Relaxed point defects in SnGe2O6 (C2/c)

Each is one defect in a periodic cell, named by the atoms that it adds and removes. Nearby atoms may have rearranged, and its site needn't be the most stable one. Unless it was free, the lattice is the bulk crystal's, which may come from another functional.

Ge in place of one O atom (Ge17O47Sn8, charge -2), loosely relaxed in r2SCAN:
72
Lattice="-9.9923 0 0.1738 -1.7813 9.0602 5.3143 1.7813 9.0602 -5.3143" pbc="T T T"
O -7.26 8.341 -4.528
Ge -1.682 8.29 -4.08
Sn -8.552 10.039 -3.933
Ge -5.624 8.238 -3.802
O 0.009 8.33 -3.614
O -5.264 6.549 -3.536
O -2.738 9.052 -2.895
O -7.637 13.186 -2.635
O -5.427 9.26 -2.407
O -0.475 13.364 -2.356
O -0.447 4.567 -2.297
O -3.241 5.213 -1.844
O -3.199 14.174 -1.813
O -7.917 7.007 -1.745
O -2.905 11.518 -1.521
Ge -8.685 10.726 -1.441
Ge -7.554 5.397 -1.269
Sn -9.488 8.236 -1.313
Ge -2.656 9.802 -1.317
Ge -7.54 14.298 -1.279
Sn -4.572 3.633 -1.225
Ge -1.55 5.425 -1.235
O -1.115 7.094 -1.196
Sn -4.497 12.641 -1.198
Ge -1.497 14.24 -1.227
Ge -6.515 9.816 -1.064
O -1.09 15.92 -1.112
O -6.115 2.446 -0.815
O -5.882 5.204 -0.6
O -5.879 14.157 -0.602
O -1.08 9.675 -0.545
O -5.694 11.292 -0.506
O -3.73 8.934 -0.244
O -8.628 13.745 -0.002
O -8.582 4.997 0.105
O -6.317 17.824 0.224
O -6.295 8.598 0.265
O -1.309 13.448 0.325
O -1.415 4.752 0.373
O -8.753 2.168 0.642
O -4.167 3.934 0.791
O -4.062 13.002 0.858
O -2.146 2.042 0.999
O -9.154 8.323 0.986
O -3.92 15.671 1.081
O -8.911 11.104 1.226
Ge -8.38 3.716 1.298
Ge -2.465 3.71 1.321
O -3.867 6.562 1.272
Ge -3.509 8.266 1.351
Sn -0.475 9.882 1.365
Ge -8.481 12.772 1.448
Sn -5.445 14.487 1.427
Sn -5.487 5.456 1.469
Ge -7.456 8.22 1.535
Ge -2.411 12.756 1.512
O -2.047 11.077 1.749
O -6.735 3.85 2.05
O -7.026 6.583 2.008
O -1.808 8.356 1.954
O -6.79 12.938 2.062
O -4.523 9.123 2.467
O -9.539 13.301 2.741
O -7.236 9.347 2.868
O -9.979 9.619 3.546
O -9.762 6.868 3.669
O -4.728 11.617 3.707
Ge -4.31 9.944 4.013
Sn -11.307 8.055 4.13
Ge -8.297 9.84 4.172
O -2.616 9.623 4.516
O -5.492 9.121 5.016

Ge in place of one O atom (Ge17O47Sn8), loosely relaxed in r2SCAN:
72
Lattice="-9.9923 0 0.1738 -1.7813 9.0602 5.3143 1.7813 9.0602 -5.3143" pbc="T T T"
O -7.237 8.565 -4.504
Ge -1.653 8.259 -4.045
Sn 1.27 9.901 -4.02
Ge -5.546 8.352 -3.871
O -0.45 10.962 -3.825
O -7.777 11.642 -3.453
O -5.149 6.736 -3.418
O 0.033 8.355 -3.39
O -2.731 9.088 -2.942
O -5.44 9.47 -2.514
O -0.46 4.584 -2.375
O -0.459 13.424 -2.418
O -3.237 5.202 -1.869
O -8.186 9.57 -1.783
O -3.185 14.214 -1.843
Ge -8.433 12.207 -1.716
O -2.936 2.531 -1.376
O -8.04 6.91 -1.388
Ge -2.564 9.843 -1.372
O -3.008 11.52 -1.415
Ge -7.489 14.49 -1.438
Sn -4.558 3.709 -1.283
Sn 0.418 8.109 -1.316
Ge -1.486 14.366 -1.299
Ge -1.563 5.325 -1.235
Ge -6.497 9.787 -1.155
Sn -4.601 12.702 -1.227
Ge -7.642 5.24 -1.132
O -6.087 2.513 -0.959
O -1.199 7.016 -1.023
O -6.262 11.521 -0.882
O -0.858 9.722 -0.78
O -5.901 5.222 -0.599
O -5.818 14.304 -0.612
O -3.614 8.945 -0.298
O -8.536 4.449 0.129
O -8.548 14.17 0.102
O -6.276 8.747 0.22
O -6.226 17.962 0.193
O -1.414 4.517 0.309
O -1.308 13.591 0.264
Ge -7.909 2.869 0.839
O -4.208 3.89 0.777
O -4.134 12.953 0.817
O -9.083 8.508 0.86
O -8.892 11.32 0.985
O -3.797 15.623 1.215
Ge -2.538 3.615 1.3
O -3.881 6.567 1.271
Ge -3.417 8.244 1.295
Sn -10.395 10.081 1.428
Ge -2.432 12.84 1.392
Ge -8.499 12.991 1.387
Sn -5.456 14.552 1.393
Sn -5.526 5.426 1.462
Ge -7.408 8.271 1.491
O -2.042 11.148 1.547
O -7.069 6.619 1.876
O -1.715 8.465 1.871
O -6.791 13.029 2.014
O -6.786 3.86 2.095
O -4.449 9.206 2.343
O -9.574 13.371 2.706
O -7.195 9.403 2.807
O -9.972 9.823 3.467
O -9.556 7.188 3.821
Ge -4.305 9.9 3.933
O -2.806 6.983 4.098
Sn -11.242 8.197 4.067
Ge -8.28 9.898 4.092
O -2.606 9.724 4.555
O -5.324 8.93 4.977

Ge in place of one O atom (Ge17O47Sn8, charge +2), loosely relaxed in r2SCAN:
72
Lattice="-9.9923 0 0.1738 -1.7813 9.0602 5.3143 1.7813 9.0602 -5.3143" pbc="T T T"
O -4.539 8.738 -4.817
O -7.441 8.168 -4.555
Ge -5.803 7.943 -3.865
Ge -1.745 8.341 -3.912
Sn -8.584 9.816 -3.874
O -6.724 10.659 -3.933
O -0.085 11.109 -3.892
O -2.312 6.72 -3.668
O -0.022 8.405 -3.326
O -2.627 9.554 -3.005
O -0.487 4.867 -2.298
O -0.519 13.26 -2.307
O -5.492 8.509 -2.246
O -3.223 14.337 -1.925
O -3.353 5.089 -1.817
O -8.101 9.506 -1.843
Ge -1.532 14.398 -1.357
Sn 0.372 8.211 -1.269
Ge -6.371 9.663 -1.261
Ge -2.472 10.073 -1.346
O -2.805 11.783 -1.346
O -3.1 2.375 -1.245
Sn -4.688 3.54 -1.178
Ge -1.716 5.547 -1.212
Ge -8.871 12.147 -1.185
Sn -4.532 12.729 -1.245
Ge -7.811 5.192 -1.12
O -6.002 11.369 -1.14
O -8.185 6.862 -0.965
O -1.354 7.248 -0.976
O -0.771 9.922 -0.758
O -6.059 5.037 -0.577
O -5.781 14.256 -0.637
O -6.281 2.216 -0.485
O -8.472 13.849 -0.376
O -3.613 9.295 -0.275
O -8.603 4.005 -0.095
O -6.249 8.947 0.331
O -1.366 13.987 0.331
O -1.428 4.773 0.353
Ge -7.527 2.879 0.734
O -9.085 11.729 0.746
O -4.148 3.926 0.804
O -4.051 13.029 0.84
O -3.904 6.7 0.923
O -9.048 8.722 0.902
Ge -3.426 8.362 1.206
Ge -2.435 3.686 1.27
Sn -5.459 5.552 1.385
Ge -8.402 13.39 1.356
Sn -5.466 14.389 1.438
Ge -7.378 8.373 1.514
Sn -10.367 10.257 1.473
Ge -2.355 13.069 1.478
O -1.931 11.394 1.649
O -7.334 15.236 1.566
O -1.717 8.632 1.781
O -7.061 6.685 1.886
O -6.659 3.844 1.973
O -6.847 12.8 2.083
O -4.498 9.104 2.385
O -9.637 13.61 2.565
O -7.25 9.436 2.94
Ge -8.967 5.678 3.434
O -10.031 9.95 3.542
O -2.747 6.944 3.654
Sn -1.29 8.239 3.773
O -9.374 7.493 3.86
Ge -4.376 9.765 3.988
Ge -8.431 9.439 4.231
O -2.651 9.648 4.555
O -5.34 8.707 5.008

Ge in place of one O atom (Ge17O47Sn8, charge +4), loosely relaxed in r2SCAN:
72
Lattice="-9.9923 0 0.1738 -1.7813 9.0602 5.3143 1.7813 9.0602 -5.3143" pbc="T T T"
O -4.596 8.998 -4.909
O -7.39 8.366 -4.43
Sn 1.346 9.976 -4.016
Ge -1.616 8.124 -3.821
Ge -5.729 8.275 -3.788
O -0.262 11.098 -3.782
O -1.949 6.402 -3.406
O 0.064 8.404 -3.283
O -2.747 8.943 -2.781
O -0.475 4.327 -2.361
O -5.471 8.83 -2.18
O -3.166 14.252 -1.877
O -3.327 5.052 -1.8
O -8.155 9.806 -1.813
O -2.849 11.597 -1.661
Ge -1.585 5.382 -1.546
O -7.858 7.113 -1.41
Ge -7.577 5.422 -1.311
Ge -2.546 9.918 -1.343
Sn -4.477 12.701 -1.342
Ge -1.45 14.272 -1.282
O -3.265 2.249 -1.203
Ge -6.46 9.9 -1.17
Sn -4.695 3.587 -1.148
Sn -9.409 8.303 -1.127
O -6.069 11.584 -1.148
O -1.11 15.937 -0.935
O -0.693 6.732 -0.748
O -0.878 9.63 -0.698
O -6.52 2.535 -0.592
O -5.937 5.169 -0.611
O -5.728 14.326 -0.544
Ge -7.413 14.909 -0.463
O -8.497 13.575 -0.181
O -3.645 17.595 -0.171
O -8.583 4.593 -0.053
O -3.681 9.343 -0.14
O -1.453 4.607 0.17
O -1.243 13.316 0.178
O -6.347 9.201 0.416
Ge -7.71 3.223 0.702
O -4.05 12.884 0.732
O -4.197 3.928 0.822
O -3.837 6.668 0.946
O -9.076 8.418 0.958
O -8.695 1.924 1.225
Ge -10.178 5.872 1.163
Ge -2.51 3.693 1.331
Ge -3.511 8.351 1.284
Sn -0.484 9.918 1.339
O -8.9 11.083 1.259
O -7.061 15.573 1.273
Sn -5.425 5.614 1.433
Ge -2.37 12.669 1.357
Ge -8.521 12.756 1.379
Sn -5.356 14.269 1.493
Ge -7.358 8.445 1.603
O -2.117 10.972 1.574
O -6.999 6.755 1.817
O -6.713 3.987 1.946
O -1.789 8.314 1.905
O -6.85 12.884 2.116
O -4.618 8.871 2.538
O -9.561 13.574 2.533
O -2.146 4.664 2.751
O -7.28 9.464 3.058
O -10.153 9.733 3.591
O -9.762 7.085 3.808
Sn -1.472 8.152 3.974
Ge -4.531 9.644 4.099
Ge -8.504 9.832 4.239
O -2.787 9.646 4.63

Ge in place of one O atom (Ge17O47Sn8, charge -1, atomic moments summing to 0.9 μB), loosely relaxed in r2SCAN:
72
Lattice="-9.9923 0 0.1738 -1.7813 9.0602 5.3143 1.7813 9.0602 -5.3143" pbc="T T T"
O -7.319 8.287 -4.507
Ge -1.612 8.205 -3.98
Sn -8.622 9.962 -3.897
O -0.519 10.931 -3.884
Ge -5.636 8.266 -3.848
O -5.121 6.675 -3.377
O 0.056 8.368 -3.353
O -2.748 8.991 -2.893
O -5.471 9.282 -2.412
O -0.475 13.456 -2.391
O -0.472 4.444 -2.326
Ge -8.021 12.233 -2.155
O -3.195 5.138 -1.828
O -3.202 14.256 -1.843
O -8.19 9.58 -1.656
O -7.955 6.964 -1.494
O -2.999 11.54 -1.539
Ge -2.576 9.853 -1.384
Sn -4.561 12.743 -1.26
Ge -1.505 14.362 -1.276
Ge -7.551 14.458 -1.287
Sn -4.57 3.681 -1.242
Ge -7.57 5.303 -1.195
Ge -1.516 5.253 -1.175
Sn -9.53 8.105 -1.135
Ge -6.517 9.736 -1.091
O -6.258 11.534 -1.087
O -1.114 6.934 -0.997
O -6.185 2.681 -0.826
O -0.891 9.671 -0.776
O -5.866 5.307 -0.61
O -5.835 14.288 -0.575
O -3.697 9.123 -0.25
O -8.597 4.714 0.091
O -8.571 14.242 0.207
O -6.345 17.881 0.193
O -1.344 13.619 0.301
O -1.373 4.399 0.354
O -6.299 8.95 0.437
O -8.159 1.776 0.476
O -4.198 3.966 0.794
O -4.143 12.912 0.797
O -9.075 8.5 0.898
O -8.949 11.34 0.884
Ge -8.286 3.386 1.243
O -3.858 6.627 1.157
Ge -3.472 8.321 1.296
O -3.747 15.554 1.283
Ge -2.57 3.586 1.374
Sn -5.497 5.555 1.44
Sn -10.398 10.043 1.411
O -2.066 11.108 1.446
Ge -2.446 12.801 1.399
Ge -8.501 12.952 1.391
Sn -5.432 14.521 1.444
Ge -7.444 8.435 1.713
O -1.772 8.454 1.84
O -6.693 3.94 2.03
O -6.998 6.763 1.966
O -6.791 12.98 2.03
O -4.566 9.114 2.414
O -9.568 13.326 2.725
O -7.454 9.592 3.015
O -10.101 9.788 3.428
O -9.679 7.076 3.644
Sn -1.305 8.164 3.876
O -4.787 11.521 3.925
Ge -4.386 9.828 3.998
O -2.881 6.982 4.082
Ge -8.605 10.123 4.399
O -2.67 9.657 4.514
O -5.384 8.841 5.039

Ge in place of one O atom (Ge17O47Sn8, charge +1, atomic moments summing to 0.8 μB), loosely relaxed in r2SCAN:
72
Lattice="-9.9923 0 0.1738 -1.7813 9.0602 5.3143 1.7813 9.0602 -5.3143" pbc="T T T"
O -7.284 8.406 -4.47
Ge -5.645 8.229 -3.784
Ge -1.646 8.27 -3.845
Sn -8.608 10.058 -3.78
O -0.357 11.111 -3.775
O -2.123 6.582 -3.525
O -5.313 6.574 -3.368
O 0.049 8.442 -3.284
O -2.683 9.324 -2.898
O -5.458 9.378 -2.473
O -0.359 13.693 -2.475
O -0.549 4.573 -2.342
O -3.366 5.09 -1.815
O -3.166 14.28 -1.828
O -8.16 9.698 -1.668
Ge -1.735 5.605 -1.406
O -8.04 6.902 -1.378
Ge -2.49 9.965 -1.286
Ge -7.543 14.351 -1.324
Ge -1.463 14.374 -1.289
Sn -4.597 3.493 -1.184
Ge -7.571 5.255 -1.178
O -2.83 11.677 -1.179
Sn -4.517 12.75 -1.194
Sn -9.494 8.215 -1.094
Ge -6.46 9.855 -1.1
O -1.123 16.056 -1.12
Ge -0.06 3.192 -0.981
O -1.185 7.151 -0.915
O -6.053 11.528 -0.825
O -6.157 2.352 -0.733
O -0.819 9.776 -0.661
O -5.905 5.092 -0.573
O -5.868 14.283 -0.575
O -3.606 9.157 -0.202
O -8.632 4.359 -0.034
O -1.396 4.44 0.015
O -8.597 13.827 -0.002
O -6.261 8.77 0.252
O -1.279 13.649 0.305
O -6.294 17.725 0.251
O -4.108 3.903 0.807
O -4.117 13.046 0.85
O -9.066 8.423 0.933
O -3.778 6.553 1.037
O -8.842 11.128 1.131
Ge -3.422 8.244 1.284
Ge -2.416 12.824 1.318
Ge -2.414 3.748 1.354
Sn -5.404 5.46 1.439
Ge -8.485 12.802 1.407
Ge -7.365 8.241 1.515
Sn -10.393 9.973 1.54
Sn -5.561 14.482 1.47
Ge -8.284 3.258 1.55
O -7.025 6.558 1.773
O -1.924 11.23 1.799
O -1.752 8.471 1.931
O -6.633 3.889 2.115
O -6.811 12.887 2.082
O -4.574 8.885 2.438
O -9.391 4.262 2.591
O -9.576 13.352 2.681
O -7.178 9.286 2.91
O -9.971 9.695 3.584
O -9.731 6.96 3.705
O -4.806 11.351 3.903
Ge -4.402 9.641 4.005
Sn -11.298 8.111 4.147
Ge -8.268 9.743 4.199
O -2.707 9.568 4.574
O -5.403 8.697 5.106

Ge in place of one O atom (Ge17O47Sn8, charge +3, atomic moments summing to 0.7 μB), loosely relaxed in r2SCAN:
72
Lattice="-9.9923 0 0.1738 -1.7813 9.0602 5.3143 1.7813 9.0602 -5.3143" pbc="T T T"
O -4.526 8.807 -4.901
O -7.317 8.541 -4.381
Ge -1.697 8.222 -3.913
Ge -5.677 8.221 -3.712
Sn -8.681 10.08 -3.698
O -5.37 6.508 -3.482
O -0.36 11.133 -3.397
O 0.008 8.449 -3.339
O -2.767 8.776 -2.629
O -0.507 4.427 -2.323
O -5.452 9.265 -2.322
O -3.234 5.091 -1.852
O -3.232 14.292 -1.877
O -7.842 7.077 -1.628
O -8.237 9.719 -1.623
O -2.946 11.589 -1.628
Ge -7.384 5.428 -1.404
Ge -9.464 2.887 -1.257
Ge -2.562 9.912 -1.324
Sn -4.583 12.675 -1.278
Sn -4.526 3.478 -1.248
Ge -1.605 5.324 -1.18
Sn -9.517 8.129 -1.183
Ge -1.557 14.44 -1.212
Ge -6.53 9.871 -1.082
Ge -7.643 14.374 -1.074
O -6.117 2.331 -0.956
O -1.07 6.94 -0.964
O -6.18 11.567 -0.894
O -1.183 16.077 -0.788
O -0.881 9.676 -0.657
O -5.808 5.095 -0.643
O -5.909 14.246 -0.583
O -8.59 4.807 -0.178
O -8.701 13.429 -0.067
O -3.682 0.176 -0.007
O -3.571 9.539 0.084
O -1.312 4.22 0.167
O -1.355 13.385 0.179
O -6.287 8.891 0.37
O -4.043 3.851 0.77
O -3.841 6.665 0.812
O -4.152 12.898 0.785
O -9.13 8.236 0.899
O -3.82 15.571 1.219
Ge -3.486 8.295 1.312
O -8.743 10.88 1.317
Ge -2.484 12.785 1.342
Sn -5.24 5.405 1.372
Ge -8.426 12.585 1.444
Ge -2.388 3.727 1.494
Ge -8.174 4.955 1.515
Ge -7.447 8.267 1.502
Sn -10.421 9.81 1.517
Sn -5.492 14.5 1.454
O -7.096 6.471 1.557
O -6.749 3.986 1.983
O -1.809 8.406 2.015
O -1.738 11.278 1.968
O -6.771 12.895 2.05
O -9.489 4.641 2.583
O -4.577 8.628 2.642
O -9.539 13.259 2.69
O -2.271 4.924 2.774
O -7.229 8.843 3.111
O -9.985 9.643 3.593
O -4.756 11.396 3.624
Ge -4.413 9.728 3.999
O -9.804 6.989 4.066
Sn -1.4 8.152 4.089
Ge -8.274 9.695 4.241
O -2.693 9.75 4.576

Ge in place of one Sn atom (Ge17O48Sn7), relaxed in r2SCAN:
72
Lattice="-9.9923 0 0.1738 -1.7813 9.0602 5.3143 1.7813 9.0602 -5.3143" pbc="T T T"
O -4.593 8.979 -4.987
O -7.396 8.481 -4.352
Ge -1.643 8.303 -4.008
Ge 1.336 9.941 -3.985
Ge -5.677 8.305 -3.79
O -0.107 11.05 -3.765
O -5.276 6.62 -3.592
O 0.074 8.48 -3.445
O -2.729 8.973 -2.811
O -0.464 4.635 -2.43
O -0.471 13.565 -2.402
O -5.433 9.236 -2.333
O -3.238 5.208 -1.861
O -8.251 9.705 -1.91
O -3.241 14.204 -1.865
O -2.998 11.512 -1.487
O -7.959 6.983 -1.414
Sn 0.449 8.171 -1.385
Sn -4.523 3.617 -1.255
Ge -1.544 5.349 -1.255
Ge -2.58 9.835 -1.303
Ge -1.538 14.355 -1.263
Ge -7.562 5.297 -1.22
Ge -6.593 9.909 -1.206
Sn -4.58 12.677 -1.227
Ge -7.558 14.414 -1.226
O -1.155 7.038 -1.104
O -1.141 16.041 -1.07
O -6.109 2.457 -0.998
O -6.231 11.595 -0.965
O -0.873 9.719 -0.719
O -5.86 5.147 -0.618
O -5.863 14.272 -0.623
O -8.631 4.512 -0.081
O -3.636 9.082 -0.133
O -8.64 13.703 -0.051
O -1.361 13.473 0.232
O -1.346 4.499 0.254
O -6.406 9.009 0.279
O -4.089 3.826 0.798
O -9.137 8.404 0.848
O -4.142 12.961 0.807
O -3.825 15.677 1.11
O -3.845 6.551 1.191
O -8.83 11.098 1.201
O -8.999 1.996 1.282
Sn -0.447 9.963 1.327
Ge -8.506 3.67 1.442
Ge -2.38 3.665 1.39
Sn -5.441 5.386 1.416
Ge -3.438 8.232 1.379
Ge -8.438 12.781 1.418
Ge -2.449 12.78 1.412
Sn -5.443 14.553 1.416
Ge -7.446 8.233 1.454
O -7.036 6.554 1.645
O -2.059 11.095 1.623
O -6.798 3.831 2.035
O -1.748 8.405 1.985
O -6.746 12.964 2.025
O -9.538 4.509 2.577
O -4.48 9.009 2.551
O -9.524 13.474 2.6
O -7.249 9.092 2.961
O -10.012 9.72 3.548
O -4.655 11.594 3.794
O -9.726 7.045 3.939
Ge -4.292 9.908 4.036
Ge -8.306 9.839 4.133
Sn -11.333 8.173 4.216
O -2.633 9.707 4.74
O -5.45 9.231 5.162

Ge in place of one Sn atom (Ge17O48Sn7, charge +2), loosely relaxed in r2SCAN:
72
Lattice="-9.9923 0 0.1738 -1.7813 9.0602 5.3143 1.7813 9.0602 -5.3143" pbc="T T T"
O -7.256 8.479 -4.461
Ge -1.902 8.27 -4.128
Ge -8.305 9.939 -4.018
Ge -5.541 8.274 -3.812
O -0.086 10.103 -3.741
O -0.154 8.597 -3.491
O -5.237 6.629 -3.378
O -2.79 9.268 -3.014
O -5.39 9.477 -2.555
O -7.859 13.262 -2.528
O -0.499 4.243 -2.243
O -0.498 13.753 -2.249
O -8.11 9.639 -2.073
O -3.236 5.165 -1.794
O -3.282 14.205 -1.776
O -8.025 6.922 -1.744
Ge -1.496 5.362 -1.368
O -1.089 7.048 -1.449
Ge -2.547 9.834 -1.369
O -2.88 2.497 -1.32
Sn -9.467 8.201 -1.259
O -3.001 11.508 -1.283
Ge -7.608 5.31 -1.23
Ge -6.5 9.854 -1.247
Ge -7.637 14.331 -1.154
Sn -4.541 3.584 -1.134
Sn -4.615 12.649 -1.142
Ge -1.633 14.457 -1.057
O -1.19 16.146 -0.987
O -0.843 9.67 -0.786
O -6.192 11.492 -0.782
O -6.043 2.375 -0.659
O -5.931 5.173 -0.542
O -5.945 14.193 -0.533
O -3.538 8.766 -0.36
O -8.657 4.938 0.143
O -6.335 8.709 0.072
O -6.276 17.713 0.137
O -8.683 13.915 0.188
O -1.361 4.855 0.337
O -1.414 13.593 0.435
O -9.047 8.409 0.774
O -4.131 4.024 0.908
O -4.177 12.911 0.893
O -8.963 2.172 0.959
O -8.87 11.139 0.99
O -3.915 15.616 1.189
O -3.772 6.519 1.339
Ge -3.359 8.309 1.307
Ge -2.698 4.973 1.411
Ge -7.365 8.334 1.446
Sn -10.368 9.934 1.448
Ge -8.573 3.802 1.468
Sn -5.624 5.405 1.508
O -2.078 10.947 1.497
Ge -2.489 12.643 1.455
Ge -8.491 12.757 1.488
Sn -5.52 14.45 1.495
O -1.667 8.31 1.882
O -6.991 6.716 1.955
O -6.887 3.876 2.131
O -6.809 12.913 2.151
O -4.409 9.154 2.397
O -7.203 9.483 2.75
O -9.545 13.152 2.838
O -9.917 9.654 3.487
O -9.762 6.923 3.751
Ge -4.234 9.872 4.014
Sn -11.282 8.113 4.115
Ge -8.228 9.823 4.138
O -2.509 9.712 4.589
O -5.431 8.945 4.902

Ge in place of one Sn atom (Ge17O48Sn7, charge +4), loosely relaxed in r2SCAN:
72
Lattice="-9.9923 0 0.1738 -1.7813 9.0602 5.3143 1.7813 9.0602 -5.3143" pbc="T T T"
O -4.48 8.977 -4.872
O -7.346 8.619 -4.58
Ge -2.699 8.49 -4.436
O 0.091 11.056 -3.95
Ge -5.794 8.267 -3.741
O -5.367 6.619 -3.542
O 0.478 8.473 -2.899
O -2.424 8.816 -2.738
O -8.886 9.593 -2.648
O -7.765 13.171 -2.633
O -0.497 5.009 -2.501
O -5.699 9.346 -2.388
O -0.385 13.507 -2.409
O -3.327 5.233 -1.887
O -3.153 14.155 -1.858
O -2.9 11.492 -1.581
O -8.059 7.091 -1.462
Ge -2.438 9.861 -1.352
Sn -4.574 3.633 -1.263
Ge -7.603 14.285 -1.286
Ge -1.674 5.282 -1.233
Ge -7.554 5.392 -1.226
Sn -4.49 12.686 -1.192
Ge -1.462 14.283 -1.248
O -1.114 15.994 -1.163
O -6.186 2.532 -0.851
Ge -5.518 9.618 -0.667
O -5.886 5.204 -0.58
O -1.434 6.922 -0.646
Sn -9.722 7.796 -0.624
O -0.851 9.602 -0.569
O -5.957 14.071 -0.623
O -5.765 11.311 -0.506
O -3.734 9.122 -0.231
O -3.637 0.563 -0.1
O -8.724 13.858 -0.01
O -1.299 4.221 0.113
O -8.656 4.976 0.09
O -1.273 13.39 0.238
O -6.348 8.467 0.303
O -4.257 15.854 0.74
Ge -10.178 1.219 0.844
O -8.738 2.185 0.8
O -4.071 3.814 0.779
O -4.052 13.099 0.816
O -3.807 6.5 1.097
O -9.067 8.433 1.14
O -8.855 11.163 1.241
Ge -2.383 3.671 1.376
Ge -8.406 3.821 1.391
Ge -3.442 8.161 1.353
Ge -8.544 12.87 1.42
Sn -5.546 14.474 1.38
Sn -5.43 5.383 1.46
Ge -2.402 12.914 1.487
Sn -10.469 10.123 1.614
Ge -7.37 8.151 1.71
O -2.092 11.214 1.795
O -1.767 8.471 1.893
O -7.021 6.479 1.997
O -6.858 12.991 2.047
O -6.744 3.805 2.061
O -4.569 8.937 2.451
O -9.62 13.481 2.676
O -7.147 9.212 3.087
O -9.986 9.663 3.605
O -4.706 11.651 3.573
O -9.649 6.934 3.737
Ge -4.371 9.973 3.847
Sn -11.273 8.008 4.05
Ge -8.316 9.935 4.172
O -2.656 9.692 4.431

Ge in place of one Sn atom (Ge17O48Sn7, charge +3, atomic moments summing to 0.9 μB), loosely relaxed in r2SCAN:
72
Lattice="-9.9923 0 0.1738 -1.7813 9.0602 5.3143 1.7813 9.0602 -5.3143" pbc="T T T"
O -4.49 8.932 -4.896
O -7.33 8.572 -4.58
Ge -2.702 8.492 -4.418
Ge -8.48 10.266 -4.311
O -0.006 11.06 -3.942
Ge -5.793 8.241 -3.74
O -5.352 6.594 -3.539
O 0.301 8.611 -2.926
O -2.59 8.818 -2.71
O -8.619 9.437 -2.575
O -7.742 13.149 -2.607
O -0.505 5.012 -2.51
O -5.644 9.328 -2.395
O -0.401 13.525 -2.433
O -3.32 5.24 -1.886
O -3.169 14.184 -1.865
O -2.893 11.528 -1.57
O -8.01 7.048 -1.442
Ge -2.447 9.887 -1.352
Sn -4.564 3.63 -1.255
Ge -7.604 14.293 -1.287
Ge -1.466 14.296 -1.27
Ge -1.663 5.329 -1.228
Ge -7.558 5.367 -1.211
Sn -4.497 12.702 -1.2
O -1.121 16.005 -1.179
O -6.159 2.493 -0.863
Sn 0.303 7.84 -0.946
O -1.414 6.991 -0.727
Ge -5.52 9.628 -0.679
O -5.88 5.178 -0.587
O -0.856 9.643 -0.591
O -5.949 14.097 -0.62
O -5.786 11.322 -0.542
O -3.73 9.185 -0.194
O -3.71 0.586 -0.113
O -8.707 13.844 -0.001
O -1.297 4.324 0.14
O -8.653 4.876 0.075
O -1.28 13.422 0.228
O -6.288 8.472 0.331
O -4.073 3.838 0.774
O -4.049 13.089 0.81
O -4.226 15.858 0.765
O -8.78 2.121 0.869
O -9.075 8.436 1.048
O -3.835 6.549 1.088
O -8.839 11.15 1.23
Ge -2.37 3.66 1.35
Ge -8.408 3.765 1.4
Sn -5.427 5.383 1.442
Ge -3.455 8.203 1.373
Ge -8.525 12.853 1.426
Sn -5.526 14.472 1.389
Ge -2.391 12.917 1.483
Sn -10.454 10.103 1.59
Ge -7.404 8.127 1.659
O -2.063 11.222 1.785
O -7.054 6.451 1.939
O -1.772 8.488 1.905
O -6.833 12.969 2.044
O -6.736 3.787 2.06
O -4.55 8.978 2.498
O -9.6 13.448 2.684
O -7.175 9.154 3.058
O -9.982 9.657 3.587
O -4.676 11.668 3.608
O -9.676 6.93 3.715
Ge -4.339 9.992 3.91
Sn -11.284 8.034 4.075
Ge -8.309 9.898 4.161
O -2.655 9.679 4.525

One Sn vacancy (Ge16O48Sn7, charge -4), loosely relaxed in r2SCAN:
71
Lattice="-9.9923 0 0.1738 -1.7813 9.0602 5.3143 1.7813 9.0602 -5.3143" pbc="T T T"
O -4.575 8.831 -5.017
O -7.322 8.059 -4.518
Ge -1.577 8.221 -3.974
Ge -5.742 8.217 -3.822
O -5.225 6.551 -3.519
O 0.003 8.061 -3.277
O -1.022 10.885 -3.19
O -2.737 8.842 -2.777
O -0.498 13.69 -2.44
O -0.493 4.553 -2.329
O -5.528 9.017 -2.282
O -3.251 14.353 -1.856
O -3.165 5.159 -1.812
O -8.288 9.779 -1.564
Ge -2.327 10.092 -1.603
O -2.882 11.757 -1.546
Ge -7.6 14.258 -1.447
O -7.873 7.045 -1.33
Sn -4.571 12.746 -1.278
Ge -1.561 14.429 -1.25
Sn -4.525 3.681 -1.204
Ge -7.543 5.359 -1.225
Sn -9.493 8.192 -1.186
Ge -6.608 9.821 -1.149
O -1.229 16.114 -1.146
Ge -1.502 5.2 -1.03
O -6.054 11.485 -1.03
O -6.208 2.683 -0.925
O -0.945 6.813 -0.721
O -0.827 9.687 -0.695
O -5.936 14.217 -0.668
O -5.85 5.284 -0.626
O -3.48 9.466 -0.281
O -8.609 13.606 -0.15
O -8.603 4.611 -0.041
O -1.49 4.035 0.316
O -1.382 13.632 0.298
O -6.298 9.07 0.428
O -8.074 1.814 0.732
O -4.184 4.019 0.821
O -4.139 12.949 0.797
O -3.9 6.787 0.935
O -9.072 8.459 0.946
O -3.882 15.62 1.029
Ge -3.467 8.481 1.16
Ge -8.249 3.451 1.255
O -8.889 11.168 1.257
Sn -5.439 5.629 1.415
Ge -8.43 12.825 1.401
Ge -2.45 12.829 1.436
Sn -5.44 14.514 1.417
Sn -10.435 9.932 1.504
Ge -2.632 3.46 1.588
O -1.982 11.175 1.582
Ge -7.41 8.476 1.667
O -6.981 6.782 1.888
O -1.807 8.462 1.887
O -6.696 4.021 2.014
O -6.741 12.947 2.038
O -4.578 9.063 2.405
O -9.394 4.04 2.518
O -9.5 13.622 2.541
O -7.388 9.453 3.113
O -10.044 9.684 3.529
O -9.938 6.812 3.56
O -4.82 11.489 3.845
Sn -1.387 8.196 4.018
Ge -4.266 9.825 3.975
O -2.586 9.786 4.392
Ge -8.536 10.076 4.429
O -5.347 9.042 5.124
